Relaxed structures from a DFT study of one Zn atom on free-standing monolayer 1H-MoS2 with one S vacancy in the upper face

They can include metastable forms and reference structures, such as a clean host or a free molecule. Learned potentials proposed many of the starting structures, and made any amorphous part.

A slab (Mo27S53Zn), relaxed in r2SCAN+rVV10:
81
Lattice="14.2758 8.2421 0 -14.2758 8.2421 0 0 0 17" pbc="T T F"
S -0.002 0.021 6.849
S -1.596 2.795 6.818
S 1.595 2.797 6.817
S -11.076 8.258 6.817
S 11.074 8.258 6.817
S -1.606 13.738 6.817
S 1.603 13.739 6.819
S -4.763 2.771 6.864
S 4.761 2.771 6.864
S -9.512 5.513 6.862
S -6.344 5.517 6.867
S -3.177 5.522 6.863
S -0.001 5.524 6.861
S 3.175 5.523 6.863
S 6.342 5.517 6.867
S 9.51 5.513 6.861
S -7.925 8.264 6.864
S -4.759 8.264 6.871
S -1.588 8.266 6.867
S 1.587 8.266 6.867
S 4.757 8.265 6.871
S 7.923 8.264 6.863
S -6.347 11.009 6.867
S -3.177 11.005 6.863
S -0.001 11.008 6.864
S 3.174 11.006 6.864
S 6.344 11.01 6.867
Mo -1.623 0.957 8.342
Mo 1.62 0.958 8.34
Mo -0.002 14.635 8.343
Mo -6.346 3.685 8.423
Mo -3.169 3.686 8.412
Mo -0.001 3.673 8.397
Mo 3.168 3.687 8.412
Mo 6.345 3.686 8.423
Mo -11.115 6.439 8.398
Mo -7.931 6.434 8.42
Mo -4.759 6.431 8.426
Mo -1.589 6.433 8.42
Mo 1.587 6.433 8.42
Mo 4.757 6.432 8.426
Mo 7.929 6.434 8.42
Mo 11.112 6.438 8.397
Mo -9.519 9.176 8.412
Mo -6.346 9.18 8.426
Mo -3.173 9.18 8.426
Mo -0.001 9.179 8.422
Mo 3.171 9.181 8.426
Mo 6.345 9.18 8.426
Mo 9.517 9.175 8.412
Mo -4.759 11.925 8.42
Mo -1.591 11.93 8.412
Mo 1.588 11.931 8.413
Mo 4.757 11.926 8.42
S -1.568 2.74 9.954
S 1.566 2.74 9.954
S -4.755 2.766 9.97
S 4.753 2.767 9.97
S -9.531 5.524 9.965
S -6.348 5.516 9.98
S -3.169 5.51 9.977
S -0.001 5.503 9.964
S 3.167 5.512 9.977
S 6.346 5.516 9.98
S 9.528 5.523 9.964
S -11.139 8.263 9.954
S -7.939 8.263 9.978
S -4.759 8.264 9.982
S -1.585 8.262 9.98
S 1.583 8.263 9.98
S 4.757 8.265 9.982
S 7.937 8.264 9.977
S 11.136 8.262 9.955
S -6.345 11.014 9.98
S -3.171 11.017 9.977
S -0.002 11.017 9.97
S 3.168 11.018 9.978
S 6.343 11.014 9.98
S -1.573 13.789 9.955
S 1.569 13.79 9.955
Zn 0.001 0.024 10.183

A slab (Mo27S53Zn), relaxed in r2SCAN+rVV10:
81
Lattice="14.2758 8.2421 0 -14.2758 8.2421 0 0 0 17" pbc="T T F"
Zn -1.662 15.515 5.566
S 0.008 0.006 8.193
S -1.599 2.736 8.249
S 1.569 13.733 8.249
S 1.605 2.731 8.259
S -4.764 2.751 8.31
S 4.763 2.751 8.311
S -9.515 5.496 8.299
S -6.344 5.497 8.319
S -3.175 5.492 8.313
S 0.001 5.496 8.299
S 3.176 5.492 8.314
S 6.344 5.497 8.318
S 9.513 5.493 8.291
S -7.932 8.248 8.314
S -4.758 8.242 8.325
S -1.587 8.242 8.319
S 1.588 8.242 8.319
S 4.758 8.243 8.325
S 7.931 8.25 8.313
S -11.109 8.268 8.259
S 11.102 8.268 8.252
S -6.344 10.988 8.318
S -3.166 10.986 8.313
S -0.001 10.984 8.31
S 3.168 10.99 8.313
S 6.343 10.99 8.319
S -1.566 13.722 8.252
Mo 1.538 0.888 9.778
Mo 0.002 3.626 9.818
Mo -11.135 6.432 9.817
Mo 11.136 6.429 9.807
Mo 12.738 9.127 9.758
Mo -0.004 14.711 9.758
Mo -3.163 3.645 9.854
Mo 3.165 3.647 9.858
Mo -6.345 3.664 9.873
Mo 6.345 3.664 9.872
Mo -7.94 6.416 9.867
Mo -4.757 6.406 9.877
Mo -1.585 6.4 9.866
Mo 1.586 6.401 9.867
Mo 4.757 6.407 9.877
Mo 7.94 6.417 9.863
Mo -9.535 9.161 9.859
Mo -6.349 9.159 9.877
Mo -3.169 9.161 9.878
Mo 0 9.159 9.874
Mo 3.169 9.163 9.877
Mo 6.348 9.16 9.877
Mo 9.534 9.161 9.861
Mo -4.749 11.911 9.864
Mo -1.576 11.919 9.861
Mo 1.574 11.924 9.854
Mo 4.75 11.913 9.866
S -4.745 2.742 11.421
S -1.537 2.659 11.365
S 1.538 2.669 11.374
S 4.748 2.742 11.422
S -9.556 5.518 11.401
S -6.353 5.497 11.429
S -3.161 5.472 11.423
S 0 5.451 11.401
S 3.163 5.476 11.425
S 6.355 5.498 11.427
S 9.558 5.519 11.395
S -11.196 8.241 11.374
S -7.953 8.245 11.425
S -4.758 8.242 11.434
S -1.583 8.233 11.428
S 1.584 8.235 11.429
S 4.758 8.244 11.433
S 7.953 8.243 11.424
S 11.201 8.238 11.366
S -6.337 10.998 11.427
S -3.161 11.009 11.425
S 0.002 11.006 11.421
S 3.158 11.012 11.422
S 6.338 10.998 11.428
S -1.542 13.825 11.366
S 1.533 13.826 11.364

A slab (Mo27S53Zn), relaxed in r2SCAN+rVV10:
81
Lattice="14.2758 8.2421 0 -14.2758 8.2421 0 0 0 17" pbc="T T F"
Zn 1.645 15.532 5.554
S -0.029 0.015 8.207
S -1.627 2.741 8.272
S 1.577 2.745 8.262
S -4.785 2.761 8.324
S 4.743 2.761 8.323
S -9.535 5.504 8.304
S -6.365 5.508 8.331
S -3.198 5.502 8.327
S -0.023 5.507 8.312
S 3.154 5.502 8.326
S 6.323 5.508 8.332
S 9.494 5.506 8.312
S -11.124 8.278 8.265
S -7.952 8.26 8.326
S -4.779 8.254 8.338
S -1.609 8.252 8.332
S 1.566 8.252 8.332
S 4.737 8.252 8.338
S 7.911 8.258 8.327
S 11.087 8.278 8.272
S -6.365 11 8.332
S -3.189 11 8.326
S -0.021 10.994 8.323
S 3.145 10.996 8.326
S 6.322 10.999 8.331
S -1.59 13.743 8.262
S 1.544 13.734 8.265
Mo -1.56 0.899 9.79
Mo 1.516 0.895 9.772
Mo -0.024 3.636 9.83
Mo -11.157 6.44 9.82
Mo 11.113 6.442 9.83
Mo -0.018 14.722 9.772
Mo -6.367 3.675 9.885
Mo -3.187 3.658 9.871
Mo 3.141 3.655 9.867
Mo 6.323 3.675 9.886
Mo -7.962 6.427 9.876
Mo -4.779 6.418 9.89
Mo -1.607 6.412 9.88
Mo 1.563 6.411 9.879
Mo 4.735 6.416 9.89
Mo 7.918 6.426 9.88
Mo -9.555 9.171 9.874
Mo -6.37 9.17 9.891
Mo -3.19 9.173 9.89
Mo -0.022 9.169 9.886
Mo 3.148 9.171 9.89
Mo 6.327 9.17 9.89
Mo 9.513 9.171 9.871
Mo -4.771 11.923 9.879
Mo -1.596 11.934 9.867
Mo 1.554 11.93 9.874
Mo 4.728 11.922 9.876
S -1.56 2.679 11.387
S 1.515 2.67 11.378
S -4.769 2.752 11.435
S 4.723 2.752 11.434
S -9.579 5.529 11.408
S -6.377 5.508 11.44
S -3.184 5.486 11.438
S -0.022 5.461 11.414
S 3.139 5.482 11.436
S 6.331 5.508 11.442
S 9.534 5.528 11.414
S -11.222 8.248 11.379
S -1.605 8.245 11.441
S 1.562 8.244 11.441
S -7.974 8.253 11.437
S -4.779 8.254 11.446
S 4.737 8.252 11.446
S 7.931 8.255 11.438
S 11.175 8.251 11.387
S -6.36 11.008 11.441
S -3.179 11.022 11.436
S -0.023 11.016 11.434
S 3.14 11.019 11.437
S 6.316 11.008 11.44
S -1.556 13.835 11.378
S 1.52 13.835 11.379

A slab (Mo27S53Zn), relaxed in r2SCAN+rVV10:
81
Lattice="14.2758 8.2421 0 -14.2758 8.2421 0 0 0 17" pbc="T T F"
Zn 12.594 9.207 5.614
S 0.006 16.475 8.143
S -1.598 2.735 8.199
S 1.607 2.726 8.208
S -11.109 8.258 8.21
S 11.104 8.25 8.198
S -1.562 13.721 8.208
S 1.565 13.726 8.21
S -6.345 5.491 8.271
S -3.174 5.487 8.264
S 0.004 5.491 8.252
S 3.179 5.486 8.267
S 6.346 5.49 8.272
S -7.932 8.241 8.267
S -4.758 8.236 8.278
S -1.586 8.235 8.272
S 1.59 8.236 8.273
S 4.76 8.236 8.278
S 7.932 8.239 8.264
S -9.511 10.986 8.264
S -6.342 10.982 8.273
S -3.166 10.98 8.267
S 0.002 10.978 8.264
S 3.168 10.983 8.267
S 6.343 10.983 8.271
S 9.511 10.987 8.257
S -4.758 13.727 8.252
S 4.76 13.731 8.253
Mo -12.74 9.124 9.724
Mo 12.737 9.125 9.703
Mo -0.001 14.705 9.724
Mo -3.163 3.639 9.806
Mo 0.005 3.619 9.771
Mo 3.167 3.641 9.811
Mo -7.94 6.409 9.82
Mo -4.756 6.4 9.829
Mo -1.583 6.393 9.818
Mo 1.588 6.395 9.82
Mo 4.759 6.4 9.831
Mo 7.943 6.408 9.818
Mo -9.536 9.153 9.81
Mo -6.348 9.152 9.831
Mo -3.168 9.154 9.831
Mo 0.002 9.151 9.827
Mo 3.171 9.156 9.831
Mo 6.351 9.153 9.829
Mo 9.539 9.154 9.806
Mo -7.929 11.899 9.827
Mo -4.748 11.903 9.82
Mo -1.574 11.913 9.811
Mo 1.576 11.916 9.81
Mo 4.751 11.906 9.82
Mo 7.932 11.899 9.825
Mo -3.137 14.662 9.771
Mo 3.14 14.666 9.772
S -1.536 2.653 11.316
S 1.539 2.66 11.324
S -11.2 8.236 11.325
S 11.205 8.238 11.316
S -1.539 13.814 11.324
S 1.539 13.816 11.325
S 0.002 5.444 11.354
S -6.352 5.49 11.38
S -3.16 5.465 11.374
S 3.165 5.468 11.378
S 6.357 5.491 11.381
S -7.954 8.237 11.378
S -4.757 8.235 11.386
S -1.582 8.226 11.381
S 1.585 8.228 11.382
S 4.761 8.237 11.386
S 7.959 8.238 11.374
S -9.528 10.976 11.375
S -6.337 10.989 11.382
S -3.158 11.001 11.378
S 0.002 10.998 11.375
S 3.16 11.004 11.378
S 6.341 10.99 11.38
S 9.534 10.975 11.369
S -4.718 13.752 11.354
S 4.722 13.753 11.355

A slab (Mo27S53Zn), relaxed in r2SCAN+rVV10:
81
Lattice="14.2758 8.2421 0 -14.2758 8.2421 0 0 0 17" pbc="T T F"
Zn -0.001 1.935 5.552
S -0.001 16.474 8.208
S -4.764 2.749 8.325
S -1.609 2.734 8.268
S 1.607 2.734 8.268
S 4.762 2.75 8.325
S -6.346 5.495 8.334
S -3.18 5.49 8.328
S -0.001 5.497 8.307
S 3.178 5.49 8.328
S 6.344 5.495 8.334
S -7.934 8.245 8.328
S -4.761 8.241 8.34
S -1.59 8.24 8.332
S 1.587 8.24 8.332
S 4.758 8.241 8.34
S 7.932 8.245 8.328
S -11.109 8.258 8.264
S 11.107 8.258 8.264
S -6.345 10.987 8.334
S -3.169 10.986 8.329
S -0.001 10.982 8.325
S 3.167 10.986 8.329
S 6.343 10.987 8.334
S -4.76 13.734 8.314
S -1.563 13.728 8.273
S 1.561 13.728 8.273
S 4.758 13.734 8.314
Mo -1.536 0.888 9.774
Mo 1.533 0.888 9.774
Mo -0.001 3.624 9.824
Mo -3.14 14.668 9.832
Mo -0.001 14.707 9.792
Mo 3.138 14.668 9.832
Mo -3.167 3.646 9.876
Mo 3.165 3.646 9.876
Mo 6.344 3.661 9.888
Mo -7.942 6.413 9.881
Mo -4.759 6.405 9.893
Mo -1.587 6.398 9.879
Mo 1.585 6.398 9.879
Mo 4.757 6.405 9.893
Mo 7.94 6.413 9.881
Mo -9.539 9.158 9.869
Mo -6.351 9.157 9.892
Mo -3.171 9.159 9.892
Mo -0.001 9.155 9.887
Mo 3.169 9.159 9.892
Mo 6.349 9.157 9.892
Mo 9.537 9.158 9.869
Mo -4.751 11.909 9.881
Mo -1.576 11.918 9.872
Mo 1.574 11.918 9.872
Mo 4.749 11.909 9.881
Mo 7.93 11.903 9.888
S -1.534 2.663 11.382
S 1.532 2.663 11.382
S -0.001 5.446 11.41
S -6.356 5.495 11.443
S -3.163 5.474 11.44
S 3.161 5.474 11.44
S 6.354 5.495 11.443
S 9.555 5.515 11.416
S -11.206 8.241 11.38
S -7.958 8.242 11.437
S -4.761 8.241 11.448
S -1.584 8.23 11.441
S 1.582 8.23 11.441
S 4.758 8.241 11.448
S 7.956 8.242 11.437
S 11.204 8.241 11.38
S -9.531 10.979 11.436
S -6.34 10.994 11.443
S -3.161 11.006 11.439
S -0.001 11 11.436
S 3.159 11.006 11.439
S 6.338 10.994 11.443
S 9.529 10.979 11.436
S -1.543 13.817 11.388
S 1.54 13.817 11.388
S 4.719 13.757 11.416
